Relaxed structures: I41/a CaMoO4(001) on I-4 Cu2ZnSnS4(100)

2 cells of CaMoO4(001) on 1 of Cu2ZnSnS4(100), with [100] along [010]; the film is strained by +3.6% and +3.4% in the plane and −2.4% along its normal. The learned potential PET-MAD placed the film on the substrate, for up to three pairs of terminations. DFT then relaxed up to 6 Å on each side of the interface, with the rest of the substrate held and the rest of the film rigid, and the same atoms of each slab alone.

The interface (14 Ca, 18 Cu, 14 Mo, 56 O, 36 S, 9 Sn and 9 Zn atoms), relaxed in r2SCAN+rVV10:
156
Lattice="5.3958 0 0 0 10.7689 0 0 0 57.6" pbc="T T F"
S 1.429 9.623 6.823
S 3.938 6.584 6.888
Sn 2.661 8.156 8.137
Cu 0.255 10.191 8.53
Zn 5.148 5.97 8.587
Cu 2.686 2.675 9.355
S 1.24 1.166 9.681
S 4.138 4.163 9.733
S 1.423 6.748 9.831
S 4.058 9.38 9.811
Cu 2.729 5.372 11.108
Cu 0.019 8.05 11.092
Zn 2.709 10.719 11.105
Sn 0.029 2.676 11.196
S 4.102 6.687 12.408
S 1.262 9.462 12.446
S 1.463 4.11 12.542
S 3.975 1.28 12.57
Cu 0 0 13.834
Cu 2.698 2.692 13.834
Zn 0 5.385 13.834
Sn 2.698 8.077 13.834
S 1.393 1.3 15.104
S 3.968 4.085 15.139
S 4.125 9.469 15.227
S 1.305 6.684 15.262
Zn 2.698 0 16.532
Sn 0 2.692 16.532
Cu 2.698 5.385 16.532
Cu 0 8.077 16.532
S 4.091 6.684 17.802
S 1.27 9.469 17.837
S 1.428 4.085 17.925
S 4.003 1.3 17.959
Cu 0 0 19.23
Cu 2.698 2.692 19.23
Zn 0 5.385 19.23
Sn 2.698 8.077 19.23
S 1.393 1.3 20.5
S 3.968 4.085 20.535
S 4.125 9.469 20.623
S 1.305 6.684 20.657
Zn 2.698 0 21.928
Sn 0 2.692 21.928
Cu 2.698 5.385 21.928
Cu 0 8.077 21.928
S 4.091 6.684 23.198
S 1.27 9.469 23.233
S 1.428 4.085 23.32
S 4.003 1.3 23.355
Cu 0 0 24.626
Cu 2.698 2.692 24.626
Zn 0 5.385 24.626
Sn 2.698 8.077 24.626
S 1.401 1.258 25.908
S 3.937 4.111 25.902
S 4.158 9.47 26.018
S 1.292 6.689 26.053
Sn 5.326 2.656 27.248
Cu 2.687 5.387 27.336
Cu 0.01 8.077 27.388
Zn 2.742 10.75 27.367
S 1.429 3.949 28.622
S 3.982 6.779 28.594
S 1.467 9.334 28.65
S 3.914 1.425 28.84
Cu 5.25 10.572 29.418
Zn 0.271 5.703 29.499
Cu 2.425 2.546 30.141
Sn 2.742 8.127 30.451
S 1.694 6.061 31.184
S 4.471 9.542 31.2
O 1.654 2.803 31.904
O 4.485 1.634 32.336
O 1.732 8.797 32.312
O 4.505 6.858 32.492
Mo 0.447 2.35 33.136
Mo 0.433 7.802 33.183
Ca 3.218 5.192 33.405
Ca 3.133 10.512 33.375
O 5.198 3.832 33.962
O 1.247 1.062 34.121
O 1.302 6.628 34.224
O 5.075 9.028 34.241
O 2.418 3.672 35.001
O 3.986 1.167 35.084
O 2.418 9.123 35.127
O 3.946 6.489 35.174
Mo 3.178 2.431 36.029
Ca 0.483 5.149 35.979
Ca 0.482 10.481 35.999
Mo 3.172 7.82 36.07
O 1.883 1.664 36.977
O 4.47 3.233 36.954
O 1.874 7.057 37.022
O 4.455 8.594 37.031
O 4.461 0.508 37.816
O 1.89 4.371 37.818
O 4.461 5.893 37.816
O 1.89 9.755 37.818
Ca 0.478 2.44 38.789
Mo 3.176 5.133 38.79
Ca 0.478 7.824 38.789
Mo 3.176 10.517 38.79
O 2.389 1.021 39.759
O 3.969 3.866 39.764
O 2.389 6.406 39.759
O 3.969 9.25 39.764
O 5.085 1.019 40.573
O 1.271 3.865 40.571
O 5.085 6.403 40.573
O 1.271 9.249 40.571
Ca 3.176 2.44 41.544
Mo 0.477 5.131 41.544
Ca 3.176 7.825 41.544
Mo 0.477 10.516 41.544
O 1.76 0.511 42.518
O 4.587 4.37 42.517
O 1.76 5.896 42.518
O 4.587 9.754 42.517
O 4.588 1.679 43.337
O 1.764 3.2 43.335
O 4.588 7.063 43.337
O 1.764 8.585 43.335
Mo 0.478 2.44 44.309
Ca 3.175 5.132 44.307
Mo 0.478 7.825 44.309
Ca 3.175 10.517 44.307
O 1.271 1.174 45.282
O 5.087 3.713 45.278
O 1.271 6.558 45.282
O 5.087 9.098 45.278
O 3.968 1.177 46.11
O 2.388 3.702 46.109
O 3.968 6.561 46.11
O 2.388 9.087 46.109
Mo 3.175 2.439 47.079
Ca 0.474 5.134 47.106
Mo 3.175 7.823 47.079
Ca 0.474 10.519 47.106
O 1.903 1.596 48.015
O 4.445 3.287 48.012
O 1.903 6.981 48.015
O 4.445 8.671 48.012
O 4.492 0.655 48.911
O 1.854 4.23 48.905
O 4.492 6.04 48.911
O 1.854 9.615 48.905
Ca 0.476 2.442 49.703
Ca 0.476 7.827 49.703
Mo 3.168 5.138 49.787
Mo 3.168 10.523 49.787
O 2.293 0.91 50.758
O 4.039 3.98 50.759
O 2.293 6.295 50.758
O 4.039 9.364 50.759

The strained slab of I41/a CaMoO4(001) alone (14 Ca, 14 Mo and 56 O atoms), relaxed in r2SCAN+rVV10:
84
Lattice="5.3958 0 0 0 10.7689 0 0 0 32" pbc="T T F"
O 4.71 1.549 6.788
O 1.628 3.299 6.785
O 4.71 6.933 6.788
O 1.628 8.683 6.785
Mo 0.474 2.422 7.758
Ca 3.173 5.115 7.842
Mo 0.474 7.806 7.758
Ca 3.173 10.499 7.842
O 1.386 1.108 8.635
O 4.965 3.736 8.642
O 1.386 6.493 8.635
O 4.965 9.121 8.642
O 4.022 1.151 9.533
O 2.33 3.699 9.531
O 4.022 6.535 9.533
O 2.33 9.083 9.531
Ca 0.479 5.115 10.44
Ca 0.479 10.5 10.44
Mo 3.177 2.425 10.463
Mo 3.177 7.81 10.463
O 1.913 1.645 11.437
O 4.439 3.202 11.44
O 1.913 7.03 11.437
O 4.439 8.587 11.44
O 4.463 0.492 12.271
O 1.892 4.355 12.274
O 4.463 5.876 12.271
O 1.892 9.739 12.274
Ca 0.479 2.424 13.244
Mo 3.178 5.117 13.245
Ca 0.479 7.808 13.244
Mo 3.178 10.501 13.245
O 2.39 1.005 14.215
O 3.97 3.85 14.219
O 2.39 6.389 14.215
O 3.97 9.234 14.219
O 5.087 1.003 15.029
O 1.272 3.849 15.027
O 5.087 6.387 15.029
O 1.272 9.233 15.027
Ca 3.178 2.424 16
Mo 0.479 5.115 15.999
Ca 3.178 7.809 16
Mo 0.479 10.5 15.999
O 1.762 0.495 16.974
O 4.589 4.354 16.972
O 1.762 5.879 16.974
O 4.589 9.738 16.972
O 4.59 1.663 17.792
O 1.765 3.184 17.79
O 4.59 7.047 17.792
O 1.765 8.569 17.79
Mo 0.48 2.424 18.764
Ca 3.177 5.116 18.763
Mo 0.48 7.809 18.764
Ca 3.177 10.5 18.763
O 1.272 1.158 19.738
O 5.088 3.697 19.733
O 1.272 6.542 19.738
O 5.088 9.082 19.733
O 3.97 1.161 20.566
O 2.389 3.686 20.565
O 3.97 6.545 20.566
O 2.389 9.071 20.565
Mo 3.177 2.423 21.534
Mo 3.177 7.807 21.534
Ca 0.476 5.118 21.561
Ca 0.476 10.503 21.561
O 1.905 1.58 22.471
O 4.447 3.27 22.468
O 1.905 6.965 22.471
O 4.447 8.655 22.468
O 4.494 0.639 23.367
O 1.856 4.214 23.36
O 4.494 6.024 23.367
O 1.856 9.598 23.36
Ca 0.477 2.426 24.158
Mo 3.17 5.122 24.242
Ca 0.477 7.811 24.158
Mo 3.17 10.506 24.242
O 2.295 0.894 25.214
O 4.04 3.964 25.215
O 2.295 6.279 25.214
O 4.04 9.348 25.215

The interface (14 Ca, 18 Cu, 14 Mo, 56 O, 36 S, 9 Sn and 9 Zn atoms), relaxed in r2SCAN+rVV10:
156
Lattice="5.3958 0 0 0 10.7689 0 0 0 57.6" pbc="T T F"
S 1.843 4.797 6.807
S 3.369 6.274 6.911
Sn 2.123 8.341 8.022
Zn 5.387 5.524 8.197
Cu 2.264 3.329 8.397
Cu 0.347 10.395 8.787
S 1.499 1.409 9.33
S 4.068 4.079 9.483
S 4.008 9.297 9.495
S 1.252 6.74 9.706
Cu 2.706 5.37 10.8
Zn 2.773 10.751 10.793
Sn 0.036 2.68 10.885
Cu 5.345 8.118 10.948
S 4.066 6.667 12.152
S 1.294 9.521 12.163
S 4.011 1.289 12.278
S 1.458 4.083 12.261
Cu 0 0 13.558
Cu 2.698 2.692 13.558
Zn 0 5.385 13.558
Sn 2.698 8.077 13.558
S 1.393 1.3 14.828
S 3.968 4.085 14.863
S 1.305 6.684 14.985
S 4.125 9.469 14.951
Zn 2.698 0 16.256
Sn 0 2.692 16.256
Cu 2.698 5.385 16.256
Cu 0 8.077 16.256
S 4.091 6.684 17.526
S 1.428 4.085 17.648
S 1.27 9.469 17.561
S 4.003 1.3 17.683
Cu 0 0 18.954
Cu 2.698 2.692 18.954
Zn 0 5.385 18.954
Sn 2.698 8.077 18.954
S 1.393 1.3 20.224
S 3.968 4.085 20.259
S 4.125 9.469 20.346
S 1.305 6.684 20.381
Zn 2.698 0 21.651
Sn 0 2.692 21.651
Cu 2.698 5.385 21.651
Cu 0 8.077 21.651
S 4.091 6.684 22.922
S 1.428 4.085 23.044
S 1.27 9.469 22.956
S 4.003 1.3 23.079
Cu 0 0 24.349
Cu 2.698 2.692 24.349
Zn 0 5.385 24.349
Sn 2.698 8.077 24.349
S 1.39 1.28 25.622
S 3.929 4.1 25.654
S 4.104 9.508 25.744
S 1.318 6.686 25.766
Sn 5.332 2.649 26.993
Cu 0.048 8.154 27.001
Cu 2.716 5.446 27.103
Zn 2.579 10.69 27.096
S 4.177 6.772 28.259
S 1.342 4.057 28.351
S 3.892 1.336 28.539
S 1.417 9.261 28.458
Cu 5.152 10.444 29.127
Cu 3.021 3.136 29.473
Zn 0.101 5.526 29.652
Sn 3.395 8.43 29.999
S 3.602 4.676 30.892
S 2.077 6.191 30.892
O 4.66 7.456 32.024
O 4.192 1.585 32.399
O 1.061 3.328 32.37
O 1.545 9.021 32.381
Mo 0.294 8.122 33.254
Mo 5.336 2.477 33.387
Ca 2.803 10.686 33.418
Ca 2.599 5.1 33.474
O 4.66 9.314 34.14
O 0.914 6.691 34.188
O 0.909 1.209 34.258
O 4.463 3.788 34.307
O 3.538 6.627 35.055
O 1.929 9.181 35.094
O 3.574 1.264 35.151
O 1.809 3.777 35.158
Ca 5.389 5.25 36.014
Mo 2.723 7.879 36.027
Ca 0.043 10.598 36.039
Mo 2.706 2.526 36.077
O 1.458 1.721 37.046
O 1.448 7.114 37.003
O 4.003 8.657 36.982
O 3.952 3.313 37.06
O 3.999 0.584 37.845
O 1.428 4.447 37.848
O 3.999 5.968 37.845
O 1.428 9.831 37.848
Ca 0.015 2.515 38.818
Mo 2.714 5.208 38.819
Ca 0.015 7.9 38.818
Mo 2.714 10.593 38.819
O 1.926 1.097 39.789
O 3.506 3.942 39.793
O 1.926 6.481 39.789
O 3.506 9.326 39.793
O 4.623 1.095 40.603
O 0.808 3.94 40.601
O 4.623 6.479 40.603
O 0.808 9.325 40.601
Ca 2.714 2.516 41.574
Mo 0.015 5.207 41.573
Ca 2.714 7.9 41.574
Mo 0.015 10.591 41.573
O 1.298 0.587 42.547
O 4.125 4.445 42.546
O 1.298 5.971 42.547
O 4.125 9.83 42.546
O 4.126 1.754 43.366
O 1.301 3.276 43.364
O 4.126 7.139 43.366
O 1.301 8.661 43.364
Mo 0.016 2.516 44.338
Ca 2.713 5.208 44.337
Mo 0.016 7.901 44.338
Ca 2.713 10.592 44.337
O 0.808 1.249 45.312
O 4.624 3.789 45.307
O 0.808 6.634 45.312
O 4.624 9.174 45.307
O 3.505 1.253 46.14
O 1.925 3.778 46.139
O 3.505 6.637 46.14
O 1.925 9.162 46.139
Mo 2.712 2.514 47.108
Ca 0.012 5.21 47.135
Mo 2.712 7.899 47.108
Ca 0.012 10.594 47.135
O 1.441 1.672 48.045
O 3.982 3.362 48.042
O 1.441 7.056 48.045
O 3.982 8.747 48.042
O 4.029 0.731 48.941
O 1.392 4.306 48.934
O 4.029 6.115 48.941
O 1.392 9.69 48.934
Ca 0.013 2.518 49.732
Ca 0.013 7.902 49.732
Mo 2.706 5.214 49.816
Mo 2.706 10.598 49.816
O 1.83 0.986 50.788
O 3.576 4.056 50.789
O 1.83 6.371 50.788
O 3.576 9.44 50.789
